Relaxed structures: HfRe on amorphous HfO2

The learned potential PET-MAD made the oxide and the electrode by melting and quenching. DFT then relaxed the atoms toward forces of 0.1 eV/Å.

A periodic stack of oxide and electrode (Hf75O84Re32), relaxed in r2SCAN:
191
Lattice="10.5 0 0 0 10.5 0 0 0 26.2904" pbc="T T T"
Hf 8.649 0.727 0.024
Hf 5.332 0.279 0.052
O 10.474 10.171 0.054
O 7.207 9.798 0.505
O 0.335 7.724 0.835
Hf 6.926 6.629 0.872
O 1.271 2.155 0.987
O 4.809 9.389 1.403
O 0.533 4.647 1.478
O 5.589 5.43 1.485
O 3.278 4.173 1.595
O 3.365 6.797 1.582
O 2.149 9.914 1.57
O 5.875 1.277 1.886
Hf 0.168 9.516 2.037
O 8.852 0.474 2.062
O 8.431 6.05 2.151
Hf 10.365 6.395 2.271
Hf 6.779 9.855 2.503
O 6.755 7.869 2.644
Hf 1.727 3.284 2.66
Hf 3.403 8.601 2.703
O 9.318 8.352 2.937
Hf 4.137 5.386 3.06
O 1.333 7.781 3.136
O 0.449 0.39 3.53
Hf 4.848 1.799 3.52
O 2.851 1.778 3.613
O 5.279 3.776 3.724
O 5.113 10.191 3.826
Hf 9.141 1.345 3.949
O 0.058 3.07 3.9
O 4.283 7.168 4.029
O 2.497 4.623 4.069
O 8.021 2.944 4.346
O 10.12 6.097 4.306
Hf 8.082 7.336 4.263
O 7.681 10.408 4.322
O 2.471 9.456 4.449
O 7.607 5.489 5.018
Hf 9.418 4.324 5.132
Hf 1.61 0.704 5.159
Hf 1.121 7.929 5.154
O 5.712 1.765 5.381
Hf 6.424 3.813 5.51
O 6.529 8.106 5.479
O 9.503 8.243 5.599
Hf 6.056 10.181 5.705
O 9.981 1.014 5.774
O 2.474 6.727 5.937
O 4.63 4.939 6.054
Hf 4.663 7.25 6.202
O 2.303 2.354 6.328
Hf 2.445 4.598 6.253
O 4.34 9.305 6.358
O 1.075 9.616 6.433
O 0.402 4.575 6.486
O 8.225 3.63 6.808
Hf 9.472 9.805 6.865
O 7.532 0.032 7.152
Hf 7.63 2.06 8.216
Hf 4.984 4.491 8.197
Hf 3.941 9.62 8.337
Hf 2.5 2.071 8.399
Hf 7.677 5.266 8.432
Hf 0.087 4.886 8.524
Re 1.311 9.544 8.565
Re 4.646 7.162 9.034
Hf 6.866 9.464 9.107
Re 2.574 4.886 9.169
Hf 9.673 7.882 9.377
Re 2.165 7.456 9.495
Re 5.089 1.157 9.711
Hf 10.115 0.54 9.868
Re 9.196 3.171 10.366
Re 6.525 3.329 10.376
Re 1.201 3.153 10.697
Re 3.964 3.272 10.749
Re 2.431 0.8 10.935
Re 7.587 0.757 11.034
Re 8.668 5.571 11.044
Hf 6.008 6.145 10.961
Re 0.55 6.372 11.107
Hf 4.211 8.937 11.456
Re 1.173 8.9 11.597
Hf 2.943 5.668 12.065
Hf 8.684 8.57 12.054
Hf 5.074 1.34 12.468
Hf 10.206 1.281 12.652
Hf 7.701 3.115 12.794
Re 10.497 4.156 12.811
Re 5.138 4.161 12.896
Re 2.517 2.877 12.957
Re 7.775 5.883 13.334
Re 2.592 0.198 13.416
Re 7.501 0.062 13.526
Re 10.246 6.869 13.586
Re 5.387 7.044 13.564
Hf 2.546 7.938 14.016
Re 5.154 9.588 14.168
Hf 10.497 9.574 14.449
Re 3.858 5.306 14.793
Re 6.608 1.998 15.032
Re 9.223 3.743 14.96
Hf 1.295 5.161 15.03
Hf 7.775 8.022 15.087
Hf 1.085 2.015 15.209
Hf 6.333 4.834 15.431
Hf 4.014 2.356 15.469
Re 8.967 1.278 15.553
Re 5.035 7.551 16.168
Hf 2.883 9.883 16.204
Re 0.256 7.694 16.349
Re 8.929 5.863 16.357
Hf 6.154 10.307 16.596
Re 2.625 7.142 16.748
Re 10.436 0.156 17.252
Hf 7.649 2.988 17.366
Hf 3.432 4.809 17.543
Hf 0.091 4.29 17.664
Hf 2.153 1.593 18.004
Hf 6.696 6.268 18.112
Hf 8.609 8.808 18.119
Hf 4.436 8.408 18.707
Hf 1.356 8.844 18.691
O 6.655 2.248 18.983
Hf 4.748 2.877 19.472
O 0.384 4.942 19.602
O 7.898 7.25 19.64
O 3.359 4.544 19.802
Hf 6.68 0.374 19.86
O 5.359 6.793 19.898
O 2.823 1.927 20.002
O 8.432 9.8 20.044
Hf 10.152 0.437 20.185
O 0.224 7.869 20.274
Hf 1.545 3.518 20.387
Hf 9.512 6.166 20.53
O 5.379 9.374 20.48
O 8.374 4.555 20.741
O 1.506 10.098 20.706
O 5.088 1.341 20.758
O 10.408 2.309 20.901
O 5.591 4.093 20.944
Hf 3.492 0.203 21.24
Hf 6.631 7.891 21.265
Hf 4.315 5.647 21.363
O 7.534 1.416 21.464
Hf 1.726 8.134 21.632
Hf 7.26 3.413 21.824
O 2.451 6.292 21.843
O 8.407 7.206 22.243
O 9.984 0.211 22.338
O 1.535 3.382 22.449
O 10.498 5.849 22.368
O 7.182 9.457 22.449
O 3.372 9.011 22.476
O 5.287 7.106 22.581
O 3.346 1.318 22.859
Hf 10.367 2.149 23.017
O 3.78 4.532 23.004
Hf 9.136 9.031 23.142
O 0.678 8.5 23.294
Hf 6.934 0.738 23.429
O 5.841 2.545 23.408
O 7.47 4.739 23.38
O 8.357 2.369 23.531
Hf 1.706 5.144 23.48
Hf 9.098 5.897 23.948
Hf 3.911 2.812 24.065
O 10.185 3.979 24.085
Hf 4.285 8.213 24.216
O 5.409 9.916 24.474
O 8.491 10.399 24.46
O 0.837 1.7 24.747
O 2.827 6.713 24.721
O 9.276 7.782 24.74
Hf 7.174 3.583 25.059
O 0.474 5.911 25.077
O 2.418 4.042 25.191
O 2.608 9.238 25.232
Hf 0.966 7.875 25.261
O 6.8 1.53 25.538
O 5.202 4.03 25.456
O 5.308 7.057 25.671
O 3.737 1.416 25.763
O 7.906 5.418 25.77
Hf 0.408 3.563 25.989
Hf 1.921 0.525 26.088
O 8.989 2.758 26.234
Hf 3.943 5.474 26.271

A periodic stack of oxide and electrode (Hf75O84Re32), relaxed in r2SCAN:
191
Lattice="10.5 0 0 0 10.5 0 0 0 25.4208" pbc="T T T"
Hf 7.125 0.205 0.11
O 6.818 2.11 0.147
Hf 5.134 3.114 0.051
O 6.157 8.903 0.099
O 4.334 1.066 0.25
O 0.426 1.09 0.389
O 8.948 8.176 0.477
O 0.591 5.804 1.04
Hf 2.152 7.33 1.002
O 3.481 8.914 1.027
O 8.451 0.299 1.7
O 3.835 3.06 1.708
O 5.984 4.186 1.653
O 3.883 6.519 1.828
O 6.754 6.841 1.79
Hf 5.218 8.224 1.825
O 9.044 3.631 1.945
O 2.339 0.485 2.043
Hf 9.969 1.688 2.043
O 5.841 10.272 2.207
Hf 4.263 1.11 2.309
Hf 9.571 8.727 2.309
O 1.077 8.34 2.376
Hf 4.215 4.741 2.774
Hf 10.349 5.061 2.819
O 9.235 6.762 2.899
Hf 7.258 3.57 3.133
O 2.145 4.866 3.104
O 10.384 0.067 3.226
O 5.855 2 3.545
O 7.948 8.853 3.453
O 0.49 2.781 3.565
Hf 7.246 0.223 3.807
O 8.425 1.928 3.82
O 5.543 8.029 3.821
Hf 1.779 9.84 3.783
Hf 7.33 6.871 3.921
O 5.905 5.133 4.031
O 3.714 0.217 4.103
O 8.417 4.81 4.274
O 3.94 3.57 4.535
O 2.822 8.223 4.608
Hf 1.867 3.803 4.841
O 0.404 5.438 4.779
O 0.243 8.493 4.872
Hf 10.04 1.485 5.252
O 1.337 0.588 5.358
O 6.031 10.496 5.362
Hf 4.615 1.597 5.516
Hf 4.565 8.839 5.536
O 8.633 10.457 5.562
Hf 1.533 7.116 5.761
O 7.762 7.519 5.782
Hf 4.971 4.799 6.143
O 4.988 6.833 6.128
O 0.236 3.397 6.15
Hf 9.235 4.845 6.232
O 2.621 5.223 6.173
O 5.919 2.866 6.388
Hf 9.426 8.692 6.402
O 2.854 2.513 6.48
O 3.914 0.016 6.683
O 7.074 5.111 6.709
O 9.97 6.618 6.817
Hf 1.967 0.683 7.424
Hf 7.859 0.582 7.586
Hf 6.699 7.077 7.687
Re 9.953 2.289 7.853
Re 3.909 7.396 7.92
Hf 2.079 4.235 8.026
Re 4.443 2.745 8.111
Re 1.542 8.475 8.123
Hf 7.124 3.676 8.317
Hf 4.886 9.868 8.558
Hf 9.828 6.695 8.941
Re 10.214 10.087 8.857
Re 2.3 6.584 9.655
Re 9.593 4.179 9.756
Re 6.254 1.467 10.028
Re 8.851 1.617 10.078
Hf 1.194 2.125 10.117
Hf 4.547 4.551 10.054
Re 7.182 5.893 10.066
Re 3.75 1.572 10.165
Re 5.049 7.468 10.173
Hf 7.902 9.079 10.233
Hf 2.391 9.617 10.298
Re 1.091 5.034 11.141
Re 0.495 7.939 11.167
Re 7.407 3.523 11.292
Re 10.402 0.072 11.545
Hf 4.879 9.895 11.88
Hf 8.905 6.048 11.959
Re 2.878 3.599 12.176
Hf 3.319 6.737 12.306
Re 6.466 7.535 12.406
Re 2.437 0.968 12.512
Hf 10.234 3.05 12.528
Hf 7.843 0.962 12.61
Hf 5.173 2.337 12.611
Re 5.806 5.168 12.591
Re 1.702 9.105 13.168
Hf 9.114 8.836 13.352
Re 0.377 6.781 13.581
Re 6.53 9.486 13.941
Re 0.163 0.497 14.198
Hf 7.662 3.631 14.229
Hf 1.844 4.729 14.448
Re 2.325 2.062 14.78
Hf 7.597 6.547 14.838
Hf 4.649 4.061 14.911
Hf 4.867 7.722 15.015
Re 10.35 2.844 15.149
Re 2.204 7.504 15.231
Hf 4.756 0.587 15.277
Re 8.341 0.968 15.403
Re 9.87 5.494 15.449
Re 2.259 10.044 15.657
Hf 10.443 8.489 16.14
Re 6.545 2.395 16.352
Hf 7.256 9.23 16.534
Re 3.425 5.729 16.757
Hf 0.447 1.05 17.091
Hf 3.064 3.062 17.221
Hf 8.716 3.731 17.207
Hf 5.985 5.178 17.362
Hf 1.025 5.801 17.68
Hf 3.354 8.508 17.723
Hf 8.677 6.986 18.203
O 9.376 1.97 18.332
O 7.289 9.577 18.62
Hf 7.521 1.164 18.664
O 1.508 2.372 18.696
O 4.157 2.392 18.894
O 3.982 9.931 19.204
O 5.625 4.684 19.471
Hf 3.724 5.681 19.507
O 4.268 7.534 19.509
Hf 2.863 0.981 19.613
O 1.657 5.566 19.687
O 7.133 6.987 19.717
Hf 5.706 8.986 19.727
O 0.992 0.237 19.892
O 7.287 2.767 20.011
Hf 10.395 2.227 20.109
O 9.756 4.093 20.109
Hf 7.744 4.801 20.069
O 9.478 7.668 20.312
O 6.162 0.607 20.449
Hf 5.251 2.869 20.566
O 9.047 0.756 20.662
Hf 10.38 9.432 20.944
Hf 0.291 6.053 21.052
O 1.355 7.945 21.249
O 3.494 1.809 21.345
O 3.905 4.363 21.437
Hf 7.786 7.43 21.638
O 6.025 8.532 21.672
O 8.813 5.583 21.819
O 0.769 2.263 21.922
Hf 7.423 0.96 22.077
O 6.419 5.61 22.058
O 8.64 9.274 22.105
O 6.234 2.687 22.43
O 1.3 4.956 22.478
Hf 2.477 3.106 22.634
O 3.837 7.247 22.568
O 8.739 2.409 22.91
O 0.502 9.925 22.851
Hf 7.716 4.161 23.066
Hf 4.695 5.508 23.116
O 10.485 7.148 23.246
Hf 2.045 8.075 23.168
O 6.359 0.007 23.52
Hf 5.261 8.719 23.586
O 7.706 7.705 23.711
Hf 10.498 1.582 23.801
O 3.422 9.501 23.785
O 2.146 1.512 23.936
Hf 9.54 8.815 24.048
O 3.774 3.885 24.078
O 8.854 0.23 24.383
O 0.398 3.439 24.415
Hf 0.357 5.381 24.426
O 6.267 4.632 24.462
O 8.759 5.289 24.57
O 2.206 6.506 24.559
O 5.326 6.869 24.562
O 1.175 8.852 25.075
Hf 7.245 6.532 25.281
Hf 2.427 0.113 25.381

A periodic stack of oxide and electrode (Hf75O84Re32), relaxed in r2SCAN:
191
Lattice="10.5 0 0 0 10.5 0 0 0 25.5145" pbc="T T T"
O 2.415 2.519 0.24
O 6.006 0.817 0.285
Hf 1.343 4.182 0.5
Hf 6.313 9.35 0.559
O 6.769 5.152 0.822
O 9.382 5.937 0.766
O 7.323 7.624 1.035
O 8.007 2.263 1.147
O 10.271 3.203 1.175
Hf 0.042 7.548 1.227
O 2.4 8.714 1.306
Hf 10.009 1.072 1.375
O 1.596 6.158 1.387
O 4.208 6.273 1.435
Hf 8.496 4.252 1.619
O 3.508 0.431 1.657
O 4.788 2.804 1.65
O 9.877 9.423 1.722
Hf 6.327 1.517 2.246
O 5.191 8.568 2.173
O 7.325 10.197 2.232
Hf 6.039 6.58 2.276
O 2.353 3.96 2.369
O 1.109 1.23 2.55
Hf 3.049 2.094 2.797
Hf 2.963 5.742 3.042
Hf 3.584 9.365 3.005
O 7.063 5.003 3.22
O 9.916 7.311 3.244
O 9.504 4.604 3.364
Hf 8.68 9.249 3.451
O 5.018 0.675 3.56
O 9.338 0.856 3.602
O 7.329 7.647 3.708
O 2.497 7.676 3.696
O 7.04 2.553 3.833
O 4.785 5.949 4.013
Hf 8.395 6.12 4.34
O 2.696 0.246 4.359
O 4.047 3.054 4.413
Hf 0.643 0.664 4.604
O 1.381 2.631 4.719
O 1.844 5.329 4.74
O 0.113 9.205 4.723
Hf 5.863 4.021 4.828
Hf 0.043 4.134 5.042
Hf 0.939 7.418 5.044
O 7.678 9.944 5.157
O 4.773 9.075 5.306
Hf 4.616 0.72 5.547
Hf 8.043 1.473 5.469
O 9.975 6.108 5.626
O 7.064 5.441 5.768
O 8.904 3.329 5.859
Hf 4.42 7.182 6.014
O 6.075 2.302 6.108
Hf 2.733 3.568 6.104
O 9.958 0.863 6.269
O 4.369 4.841 6.332
O 2.429 7.567 6.405
O 3.291 1.696 6.699
Hf 6.648 9.267 6.812
O 0.792 3.947 6.91
Hf 7.377 6.035 7.724
Hf 9.334 3.193 7.988
Hf 9.41 0.173 8.253
Hf 6.539 1.685 8.274
Hf 4.306 5.006 8.432
Hf 2.466 7.73 8.465
Re 5.396 7.531 8.689
Hf 3.089 1.627 8.77
Re 1.576 3.93 8.766
Re 8.085 8.298 9.017
Re 1.408 10.01 9.701
Hf 9.515 5.519 9.826
Re 10.458 8.076 9.755
Re 0.52 1.935 9.936
Hf 4.161 9.553 10.167
Hf 6.67 4.141 10.298
Re 1.852 5.845 10.256
Re 8.567 2.087 10.606
Re 5.252 1.663 10.735
Hf 6.927 10.211 10.705
Re 4.294 6.526 10.765
Hf 3.563 3.648 11.127
Hf 7.34 7.173 11.469
Re 2.268 1.015 11.644
Hf 0.646 3.881 11.769
Hf 9.624 9.884 11.782
Re 1.975 8.738 11.957
Re 10.236 6.491 12.074
Re 5.345 5.03 12.783
Re 4.698 7.785 12.842
Hf 7.165 1.683 13.003
Hf 8.223 4.548 12.971
Hf 2.451 5.959 13.009
Hf 4.43 0.105 13.105
Re 10.144 1.889 13.172
Re 7.221 9.285 13.591
Re 1.271 10.34 13.763
Hf 3.088 2.934 13.962
Re 6.794 6.754 14.313
Hf 9.804 7.769 14.342
Hf 0.237 4.53 14.592
Re 2.576 8.196 14.555
Re 9.127 0.117 14.722
Re 4.11 6.149 15.187
Re 5.12 8.728 15.231
Hf 5.937 4.007 15.273
Re 8.649 2.679 15.445
Re 6.444 0.755 15.573
Re 3.218 10.421 15.609
Hf 0.881 1.75 15.752
Re 8.401 5.513 15.777
Re 1.241 6.381 16.081
Re 7.791 8.781 16.331
Re 0.509 9.373 16.265
Re 4.27 1.947 16.444
Hf 2.906 4.278 16.895
Hf 6.105 6.776 17.076
Re 7.123 2.448 17.393
Hf 2.848 7.906 17.458
Hf 9.956 4.127 17.587
Hf 8.899 0.529 17.678
Hf 9.63 7.356 17.69
Hf 5.461 10.044 17.709
Hf 2.216 0.464 18.024
O 3.764 4.33 18.79
O 0.373 1.119 18.93
O 1.089 3.886 18.973
Hf 4.409 2.508 19.198
O 6.386 3.026 19.249
O 9.524 5.457 19.216
O 6.583 6.398 19.193
O 2.601 7.133 19.436
O 9.512 8.051 19.721
Hf 7.389 8.454 19.68
Hf 7.606 4.644 19.788
Hf 4.429 5.952 19.8
O 5.881 9.846 19.763
O 8.474 10.375 19.795
Hf 1.04 5.754 19.954
Hf 0.044 9.783 19.998
Hf 3.65 9.057 20.18
O 2.739 1.673 20.273
Hf 0.883 2.483 20.477
Hf 7.116 1.336 20.562
O 5.619 4.747 20.916
O 1.736 9.162 21.037
O 5.182 1.655 21.085
O 2.762 5.162 21.075
O 4.627 7.481 21.062
O 10.356 1.006 21.374
O 7.706 3.049 21.426
O 0.352 4.249 21.482
O 8.082 5.505 21.566
O 7.039 8.368 21.734
O 0.535 6.754 21.821
O 4.295 9.79 22.088
Hf 3.647 1.262 22.35
O 7.481 0.555 22.624
O 1.74 2.357 22.602
Hf 6.521 4.327 22.641
Hf 9.662 5.449 22.792
Hf 2.341 4.423 22.854
Hf 5.044 8.045 22.932
Hf 1.339 8.273 22.864
O 10.155 9.497 22.867
O 4.045 3.354 22.972
Hf 8.189 9.143 23.173
O 3.101 7.205 23.341
Hf 0.363 0.924 23.357
O 2.106 10.254 23.393
O 5.859 6.066 23.561
O 8.983 7.217 23.722
O 8.198 4.683 24.003
O 0.691 4.735 24.106
O 6.213 2.99 24.21
O 4 1.151 24.335
O 9.477 1.938 24.32
O 6.599 8.353 24.258
Hf 7.563 1.496 24.486
O 3.155 4.894 24.885
Hf 7.465 6.409 24.859
O 1.082 7.798 24.888
O 4.247 8.781 25.001
O 8.145 10.1 25.047
Hf 4.326 3.006 25.128
O 0.747 0.395 25.44
Hf 2.709 10.35 25.433
Hf 3.012 7.096 25.456

A periodic stack of oxide and electrode (Hf75O84Re32), relaxed in r2SCAN:
191
Lattice="10.5 0 0 0 10.5 0 0 0 25.9945" pbc="T T T"
O 4.565 0.56 0.23
O 9.713 0.821 0.16
Hf 5.846 4.824 0.258
Hf 7.54 7.692 0.506
Hf 3.805 7.487 0.597
Hf 3.241 2.081 0.74
O 7.143 0.521 1.041
O 1.627 0.992 1.122
O 9.092 3.203 1.121
O 2.074 6.493 1.143
O 9.515 6.928 1.169
O 5.678 8.23 1.197
O 0.737 9.238 1.281
O 7.209 5.781 1.594
O 4.514 5.901 1.78
O 3.422 9.082 1.758
Hf 9.405 9.917 1.858
Hf 5.313 10.185 1.899
O 5.819 3.501 1.977
Hf 9.269 5.086 1.996
Hf 7.581 2.268 2.116
O 2.881 3.373 2.329
O 7.941 8.665 2.431
O 3.784 1.033 2.614
Hf 1.965 10.167 2.764
Hf 2.777 5.35 2.871
O 8.989 1.062 2.976
O 0.517 4.525 3.116
Hf 5.865 5.381 3.341
O 8.045 3.907 3.393
O 6.284 1.437 3.498
Hf 4.539 2.791 3.71
O 10.434 9.446 3.719
O 9.068 6.245 3.753
O 5.384 9.593 3.846
O 1.206 1.177 3.983
Hf 1.172 3.076 4.345
Hf 8.127 7.979 4.301
O 4.053 6.246 4.36
O 2.697 9.162 4.39
O 1.49 6.548 4.498
O 6.375 7.117 4.496
O 3.041 3.875 4.748
O 5.935 3.995 4.819
Hf 9.582 0.665 4.933
Hf 4.483 8.184 4.937
O 9.793 2.731 5.04
O 8 9.824 5.043
Hf 6.172 0.374 5.323
Hf 10.275 5.762 5.315
Hf 7.817 3.453 5.408
O 4.674 1.716 5.627
Hf 1.151 8.5 5.603
O 9.556 7.659 5.836
O 7.731 1.568 5.961
O 1.062 4.305 6.1
Hf 2.866 5.564 6.07
O 0.314 10.276 6.213
O 3.07 7.719 6.402
O 5.434 9.246 6.367
O 8.678 4.922 6.476
O 0.896 6.599 6.999
Hf 4.245 2.435 7.566
Hf 9.73 7.563 8.085
Re 0.425 9.837 8.219
Hf 1.317 4.062 8.259
Hf 2.284 7.597 8.385
Hf 5.09 9.132 8.393
Re 1.964 1.532 8.52
Hf 8.345 4.651 8.545
Re 3.791 5.121 8.775
Hf 7.284 1.361 9.25
Re 5.779 3.645 9.48
Hf 6.104 6.499 9.611
Re 4.69 0.737 9.726
Hf 10.291 2.024 9.942
Re 9.346 9.824 10.169
Hf 2.172 10.076 10.244
Re 8.575 7.089 10.445
Re 2.274 5.791 10.589
Re 10.439 4.955 10.676
Re 0.568 7.764 10.698
Hf 2.761 2.703 10.827
Re 3.873 7.903 10.752
Hf 6.487 9.472 11.126
Hf 7.804 4.26 11.319
Hf 5.753 2.049 11.829
Re 8.45 1.019 11.935
Hf 4.709 5.119 11.97
Re 0.74 0.427 12.424
Re 7.187 7.01 12.486
Re 10.212 3.021 12.552
Hf 3.62 0.026 12.845
Hf 9.323 8.959 12.885
Re 4.936 7.731 13.019
Hf 2.043 7.825 13.018
Hf 1.899 4.7 13.134
Hf 9.649 6.043 13.323
Re 7.751 2.818 13.662
Re 1.77 2.087 14.037
Hf 6.39 0.061 14.082
Re 4.305 3.102 14.061
Hf 6.76 5.096 14.532
Hf 9.502 0.924 14.67
Re 3.942 5.867 14.736
Re 1.34 9.847 14.771
Re 7.358 7.792 15.064
Hf 10.171 3.783 15.294
Re 1.346 6.389 15.343
Re 4.026 0.916 15.399
Hf 3.899 8.656 15.497
Re 9.565 8.867 15.7
Re 6.732 2.318 15.941
Re 2.53 3.858 15.96
Re 9.201 6.381 16.307
Re 4.893 4.348 16.601
Re 6.532 9.803 16.576
Hf 1.526 1.304 16.682
Re 6.163 6.524 16.993
Hf 8.75 0.955 17.391
Re 3.312 6.339 17.449
Hf 1.236 8.196 17.435
Hf 7.703 4.267 17.642
Hf 4.917 1.367 17.833
Hf 0.865 5.108 17.818
Hf 8.062 8.101 18.088
O 0.143 1.137 18.281
Hf 4.683 8.581 18.332
O 0.623 8.84 19.427
O 7.6 3.867 19.714
O 0.248 4.975 19.762
Hf 7.248 1.726 19.901
Hf 0.57 0.24 20.014
O 5.096 2.054 19.95
Hf 3.552 6.344 20.227
Hf 10.449 7.002 20.193
O 8.527 7.886 20.184
O 4.181 8.361 20.309
O 6.357 10.335 20.431
O 8.908 0.395 20.506
O 2.457 0.896 20.591
O 2.616 4.502 20.739
O 5.193 5.041 20.714
Hf 7.176 5.532 20.83
Hf 4.327 10.324 20.922
O 0.224 2.34 21.219
Hf 4.108 3.305 21.312
O 1.639 7 21.376
Hf 0.657 4.218 21.596
Hf 7.483 9.155 21.56
O 9.487 5.742 21.714
O 7.534 2.113 21.884
O 0.456 10.38 22.026
O 6.973 7.221 22.158
O 4.223 1.339 22.448
Hf 9.386 1.279 22.451
O 7.295 4.648 22.592
O 4.05 6.801 22.586
O 5.588 9.315 22.611
O 3.001 9.658 22.584
Hf 2.027 1.094 22.663
O 2.301 3.229 22.793
O 4.799 3.822 23.142
Hf 2.404 7.756 23.118
O 8.416 10.051 23.095
O 10.094 3.894 23.423
Hf 6.623 2.894 23.546
Hf 5.654 7.42 23.731
Hf 8.823 5.51 23.76
O 0.406 1.347 23.995
O 9.766 7.147 24.113
O 8.524 1.979 24.247
Hf 4.568 10.395 24.177
O 6.175 1.084 24.307
O 1.904 6.029 24.297
Hf 3.093 4.373 24.364
O 2.703 0.72 24.644
O 3.994 8.436 24.734
O 1.369 8.588 24.797
O 7.125 6.388 24.942
O 6.58 8.956 24.931
Hf 7.864 0.128 25.056
O 4.576 6.001 25.131
O 7.165 3.846 25.19
Hf 10.185 2.95 25.322
O 1.761 3.276 25.546
Hf 0.978 10.433 25.522
O 4.337 3.496 25.725
O 9.957 5.013 25.687
Hf 0.445 6.943 25.716
O 8.904 9.074 25.978

A periodic stack of oxide and electrode (Hf75O84Re32), relaxed in r2SCAN:
191
Lattice="10.5 0 0 0 10.5 0 0 0 26.4249" pbc="T T T"
O 3.975 3.559 0.201
O 8.063 4.748 0.381
O 3.28 0.899 0.489
Hf 1.305 0.983 0.621
Hf 4.925 10.162 0.574
Hf 2.136 4.558 0.696
O 9.804 1.647 0.81
Hf 10.482 8.153 0.822
Hf 7.875 0.748 0.901
O 5.883 1.556 1.101
O 6.98 7.011 1.452
O 8.968 9.495 1.491
O 1.13 9.687 1.51
O 0.091 4.157 1.569
O 1.452 7.211 1.867
O 5.954 4.199 1.954
O 3.972 9.2 2.092
O 9.469 6.937 2.22
Hf 7.598 5.244 2.319
O 6.528 9.758 2.304
O 1.369 1.924 2.412
O 7.947 2.277 2.372
O 2.226 4.927 2.656
Hf 7.964 8.296 2.858
Hf 9.988 2.644 2.98
Hf 2.172 8.752 3.115
Hf 5.849 2.499 3.156
Hf 0.562 5.838 3.224
O 4.203 1.072 3.257
O 9.217 4.564 3.487
Hf 5.131 9.891 3.81
O 7.479 6.519 3.945
Hf 2.536 1.955 4.131
O 4.161 3.392 4.089
O 1.559 10.472 4.209
O 0.948 7.61 4.343
O 9.305 1.394 4.499
O 6.995 3.754 4.506
O 3.656 8.655 4.527
O 6.394 1.045 4.558
O 0.86 3.07 4.602
O 8.699 8.953 4.614
Hf 10.265 10.255 5.115
Hf 8.346 5.232 5.286
O 10.484 5.446 5.337
O 6.019 8.781 5.276
Hf 7.635 1.932 5.888
Hf 4.427 3.972 5.959
O 4.925 5.873 5.953
O 3.105 2.03 6.088
Hf 4.344 7.743 6.266
O 8.862 3.66 6.544
Hf 0.487 7.019 6.532
Hf 7.589 8.688 6.518
O 8.388 0.166 6.633
O 8.494 6.817 6.644
O 6 2.927 6.742
Hf 0.74 3.712 6.659
O 2.621 4.547 6.694
O 2.377 7.656 6.69
O 10.315 8.942 6.971
O 5.901 7.831 7.685
Hf 10.273 0.46 7.931
Hf 2.647 1.273 7.903
Hf 2.042 8.663 8.541
Hf 8.824 4.399 8.562
Re 7.689 0.043 8.741
Hf 5.937 2.354 8.667
Hf 2.857 4.777 8.813
Hf 9.342 7.965 9.05
Hf 5.146 9.547 9.013
Re 0.632 5.988 9.204
Re 0.684 3.007 9.401
Hf 5.876 6.569 9.411
Re 8.794 2.123 10.059
Re 0.862 0.283 10.274
Re 3.266 7.153 10.359
Hf 3.402 2.164 10.615
Re 6.824 3.975 10.662
Re 7.464 8.768 10.737
Re 3.107 9.703 10.91
Hf 6.33 0.954 11.149
Hf 9.616 4.949 11.445
Hf 0.659 7.947 11.47
Re 9.207 10.372 11.601
Re 1.715 4.845 11.668
Hf 4.344 5.206 11.778
Re 0.524 2.25 11.984
Re 7.086 6.021 11.956
Re 5.391 8.229 11.954
Re 8.401 2.493 12.566
Re 1.389 10.409 12.913
Re 2.854 2.666 13.092
Hf 4.166 0.15 13.161
Hf 5.774 3.259 13.293
Hf 8.44 8.014 13.43
Re 7.084 0.297 13.542
Re 0.625 6.116 13.515
Hf 3.045 7.731 13.513
Re 9.684 0.686 14.099
Re 5.692 6.358 14.064
Re 8.02 5.065 14.267
Hf 10.408 3.58 14.424
Re 5.692 8.928 14.772
Hf 3.191 4.666 14.894
Re 1.88 1.447 15.055
Re 7.744 2.391 15.213
Hf 0.323 9.109 15.411
Hf 5.101 1.361 15.54
Re 9.753 6.361 15.591
Re 3.076 9.828 15.72
Re 7.77 10.211 15.936
Re 5.878 4.438 15.977
Re 1.721 6.869 15.972
Hf 4.276 7.148 16.369
Hf 7.342 7.301 16.418
Hf 10.044 1.521 16.794
Re 0.877 4.097 16.979
Hf 8.481 4.339 17.046
Hf 3.119 2.632 17.371
Re 9.067 9.141 17.636
Hf 5.492 9.601 17.555
Hf 6.815 2.062 17.868
Hf 1.947 8.765 18.053
Hf 2.667 5.564 18.349
Hf 10.078 6.498 18.42
Hf 5.745 5.43 18.558
O 8.058 5.688 18.84
O 2.588 2.144 19.29
O 1.434 7.064 19.291
O 5.67 9.325 19.591
Hf 0.758 3.417 19.66
O 0.5 0.291 19.819
O 7.15 1.394 19.874
Hf 7.629 7.903 19.899
O 2.908 9.364 19.872
O 6.081 4.004 20.137
O 5.791 6.808 20.245
O 9.629 7.671 20.232
Hf 9.095 0.593 20.323
O 9.421 2.654 20.272
Hf 4.217 3.244 20.273
O 2.433 4.594 20.345
O 10.232 5.12 20.349
Hf 8.155 4.256 20.421
Hf 2.283 0.627 20.647
Hf 4.214 7.936 20.608
O 4.335 1.331 21.025
O 7.866 9.605 21.034
Hf 6.023 0.175 21.074
Hf 0.702 6.773 21.258
O 1.333 2.415 21.498
O 7.818 6.04 21.5
O 2.786 6.879 21.59
O 5.031 9.142 22.093
O 1.805 0.072 22.523
O 9.381 1.097 22.519
O 7.475 3.602 22.54
Hf 2.869 4.725 22.469
O 0.861 5.451 22.88
O 0.394 8.003 22.924
O 6.651 0.523 23.073
Hf 6.792 5.555 23.052
O 4.556 5.511 23.235
Hf 0.746 1.795 23.291
Hf 7.916 2.041 23.662
O 2.562 3.035 23.695
O 6.432 7.489 23.921
Hf 1.725 9.147 23.975
O 3.518 8.338 24.056
Hf 5.662 9.467 24.061
O 9.826 2.875 24.27
O 8.378 5.757 24.277
Hf 10.31 6.508 24.393
O 5.475 2.714 24.671
O 4.36 0.181 24.926
Hf 4.298 6.721 24.946
O 1.157 0.413 24.952
Hf 3.63 2.165 25.196
O 5.915 5.428 25.49
O 0.985 7.994 25.454
O 7.834 2.371 25.759
O 0.38 5.221 25.758
O 9.084 7.64 25.794
Hf 7.242 6.966 25.875
O 6.875 10.201 25.858
O 2.944 5.999 26.026
O 5.321 8.231 26.003
O 1.499 2.837 26.138
Hf 9.707 3.563 26.199
Hf 6.108 3.57 26.381
